Relaxed surfaces of Ti4C3N (R-3m)

Miller indices refer to the conventional cell with roughly a = 3.0 Å, c = 29.9 Å. A slab's termination, or an adsorbate's site, needn't be the most stable one. Unless it was free, the lattice is the bulk crystal's, which may come from another functional.

A (01-18) slab (12 C, 4 N and 16 Ti atoms), relaxed in r2SCAN:
32
Lattice="3.0444 0 0 0 12.1711 0 0 0 21.2001" pbc="T T F"
C 0 6.046 7.316
C 0 9.129 7.31
C 0 0.035 7.369
N 0 3.022 7.412
Ti 1.522 7.591 7.426
Ti 1.522 10.642 7.439
Ti 1.522 1.512 7.528
Ti 1.522 4.553 7.471
N 1.522 1.515 9.511
C 1.522 4.539 9.511
Ti 0 6.093 9.541
C 1.522 7.597 9.502
Ti 0 9.106 9.521
C 1.522 10.661 9.51
Ti 0 12.127 9.546
Ti 0 3.074 9.563
Ti 1.522 10.608 11.638
Ti 1.522 1.554 11.654
C 0 3.02 11.69
Ti 1.522 4.575 11.68
C 0 6.084 11.698
Ti 1.522 7.588 11.66
C 0 9.142 11.689
N 0 12.166 11.689
Ti 0 9.128 13.73
Ti 0 12.169 13.672
C 1.522 1.475 13.831
Ti 0 3.039 13.761
Ti 0 6.09 13.775
N 1.522 10.659 13.788
C 1.522 4.552 13.89
C 1.522 7.635 13.884

A (01-18) slab with Cl added as an adsorbate (24 C, 1 Cl, 8 N and 32 Ti atoms), relaxed in r2SCAN with the first 32 atoms held:
65
Lattice="6.0888 0 0 0 12.1711 0 0 0 21.2001" pbc="T T F"
C 0 0.035 6.119
C 3.044 0.035 6.119
C 0 6.046 6.066
C 3.044 6.046 6.066
C 0 9.129 6.06
C 3.044 9.129 6.06
N 0 3.022 6.162
N 3.044 3.022 6.162
Ti 1.522 4.553 6.221
Ti 4.567 4.553 6.221
Ti 1.522 7.591 6.176
Ti 4.567 7.591 6.176
Ti 1.522 10.642 6.189
Ti 4.567 10.642 6.189
Ti 1.522 1.512 6.278
Ti 4.567 1.512 6.278
N 1.522 1.515 8.261
N 4.567 1.515 8.261
Ti 0 3.074 8.313
Ti 3.044 3.074 8.313
C 1.522 4.539 8.261
C 4.567 4.539 8.261
Ti 0 6.093 8.291
Ti 3.044 6.093 8.291
C 1.522 7.597 8.252
C 4.567 7.597 8.252
Ti 0 9.106 8.271
Ti 3.044 9.106 8.271
C 1.522 10.661 8.26
C 4.567 10.661 8.26
Ti 0 12.127 8.296
Ti 3.044 12.127 8.296
N 0 -0.001 10.42
N 3.044 0.001 10.443
Ti 1.503 1.53 10.431
Ti 4.586 1.53 10.431
C 0 3.015 10.444
C 3.044 3.014 10.434
Ti 1.522 4.576 10.427
Ti 4.567 4.576 10.427
C 0 6.086 10.444
C 3.044 6.085 10.444
Ti 1.521 7.593 10.406
Ti 4.568 7.593 10.406
C 0 9.148 10.44
C 3.044 9.146 10.429
Ti 1.506 10.628 10.407
Ti 4.583 10.628 10.407
Ti 3.044 12.163 12.435
Ti 3.044 3.039 12.507
Ti 0 3.054 12.518
Ti 0 6.097 12.522
Ti 3.044 6.096 12.52
Ti 0 9.132 12.49
Ti 3.044 9.139 12.467
N 1.546 10.65 12.496
N 4.543 10.65 12.496
C 1.531 1.487 12.568
C 4.558 1.487 12.568
C 1.522 4.555 12.632
C 4.567 4.555 12.632
C 1.52 7.638 12.626
C 4.569 7.638 12.626
Ti 0 0.005 12.727
Cl 0 11.881 15.007

A (01-18) slab (15 C, 5 N and 20 Ti atoms), relaxed in r2SCAN:
40
Lattice="3.0444 0 0 0 12.1711 0 0 0 23.3523" pbc="T T F"
C 0 6.046 7.318
C 0 9.132 7.32
C 0 0.033 7.382
N 0 3.018 7.418
Ti 1.522 7.59 7.431
Ti 1.522 1.507 7.536
Ti 1.522 4.548 7.472
Ti 1.522 10.639 7.454
N 1.522 1.513 9.509
C 1.522 4.533 9.499
Ti 0 6.092 9.546
C 1.522 7.595 9.493
Ti 0 9.105 9.537
C 1.522 10.661 9.522
Ti 0 3.07 9.575
Ti 0 12.121 9.569
Ti 1.522 1.539 11.681
C 0 3.015 11.677
Ti 1.522 4.569 11.685
C 0 6.079 11.676
Ti 1.522 7.589 11.667
C 0 9.143 11.675
Ti 1.522 10.619 11.671
N 0 12.165 11.676
Ti 0 0.037 13.783
C 1.522 1.497 13.83
Ti 0 3.053 13.815
Ti 0 6.066 13.806
Ti 0 9.088 13.777
N 1.522 10.645 13.843
C 1.522 4.564 13.859
C 1.522 7.625 13.853
Ti 1.522 10.651 15.816
Ti 1.522 1.519 15.898
Ti 1.522 4.568 15.922
Ti 1.522 7.61 15.881
N 0 9.14 15.935
C 0 3.026 16.032
C 0 6.112 16.034
C 0 12.125 15.97

A (01-18) slab with CNTi4 beyond the crystal's formula (28 C, 10 N and 40 Ti atoms), relaxed in r2SCAN:
78
Lattice="6.0888 0 0 0 12.1711 0 0 0 23.3523" pbc="T T F"
C 0 0 7.344
C 0 6.07 7.278
C 3.044 6.052 7.33
C 3.044 9.133 7.255
C 3.044 0.02 7.389
N 0 3.017 7.421
N 3.044 3.017 7.401
Ti 1.591 7.492 7.429
Ti 4.498 7.492 7.429
Ti 1.514 1.544 7.549
Ti 4.575 1.544 7.549
Ti 1.514 4.511 7.483
Ti 4.574 4.511 7.483
Ti 1.592 10.744 7.459
Ti 4.497 10.744 7.459
N 1.52 1.523 9.516
N 4.569 1.523 9.516
C 1.52 4.532 9.506
C 4.569 4.532 9.506
Ti 0 6.097 9.55
C 1.516 7.601 9.474
C 4.573 7.601 9.474
Ti 3.044 9.108 9.519
C 1.519 10.663 9.508
C 4.57 10.663 9.508
Ti 0 3.07 9.595
Ti 3.044 3.067 9.595
Ti 3.044 6.076 9.569
Ti 0 9.111 9.597
Ti 0 12.121 9.578
Ti 3.044 12.144 9.605
Ti 1.527 1.532 11.68
Ti 4.562 1.532 11.68
C 0 3.019 11.7
C 3.044 3.018 11.692
Ti 1.527 4.573 11.685
Ti 4.562 4.573 11.685
C 0 6.079 11.676
C 3.044 6.079 11.676
Ti 1.527 7.585 11.667
Ti 4.562 7.585 11.667
C 0 9.139 11.653
C 3.044 9.14 11.66
Ti 1.527 10.626 11.672
Ti 4.562 10.626 11.672
N 0 12.165 11.676
N 3.044 12.165 11.676
Ti 3.044 0.015 13.748
Ti 0 0.037 13.774
C 1.519 1.495 13.844
C 4.57 1.495 13.844
Ti 0 3.047 13.755
Ti 3.044 3.05 13.834
Ti 0 6.061 13.803
Ti 3.044 6.082 13.783
C 1.52 7.626 13.847
C 4.569 7.626 13.847
Ti 0 9.088 13.758
Ti 3.044 9.091 13.757
N 1.52 10.635 13.837
N 4.569 10.635 13.837
C 1.516 4.557 13.879
C 4.573 4.557 13.879
Ti 1.514 10.614 15.803
Ti 4.575 10.614 15.803
Ti 1.592 1.414 15.893
Ti 4.497 1.414 15.893
Ti 1.591 4.666 15.923
Ti 4.498 4.666 15.923
Ti 1.514 7.647 15.869
Ti 4.574 7.647 15.869
N 0 9.141 15.931
C 3.044 6.106 16.023
N 3.044 9.141 15.951
C 3.044 12.138 15.964
C 0 12.158 16.008
C 3.044 3.025 16.097
C 0 6.088 16.075

A (01-18) slab with CNTi4 beyond the crystal's formula (13 C, 5 N and 20 Ti atoms), relaxed in r2SCAN:
38
Lattice="3.0444 0 0 0 12.1711 0 0 0 23.3523" pbc="T T F"
C 0 6.045 7.297
C 0 0.016 7.358
N 0 3.015 7.411
Ti 1.522 7.392 7.418
Ti 1.522 4.469 7.5
Ti 1.522 10.836 7.456
Ti 1.522 1.574 7.566
C 1.522 7.604 9.438
N 1.522 1.527 9.528
C 1.522 4.529 9.517
C 1.522 10.663 9.483
Ti 0 3.061 9.617
Ti 0 6.078 9.571
Ti 0 9.116 9.586
Ti 0 12.14 9.606
C 0 9.137 11.639
Ti 1.522 1.527 11.682
C 0 3.021 11.714
Ti 1.522 4.574 11.685
C 0 6.079 11.676
Ti 1.522 7.584 11.668
Ti 1.522 10.631 11.67
N 0 12.165 11.676
Ti 0 0.019 13.747
Ti 0 9.097 13.735
Ti 0 3.042 13.766
Ti 0 6.08 13.782
C 1.522 7.629 13.835
N 1.522 10.631 13.824
C 1.522 1.495 13.869
C 1.522 4.554 13.914
Ti 1.522 10.584 15.787
Ti 1.522 1.322 15.896
Ti 1.522 4.766 15.934
Ti 1.522 7.689 15.853
N 0 9.143 15.941
C 0 12.142 15.994
C 0 6.113 16.056
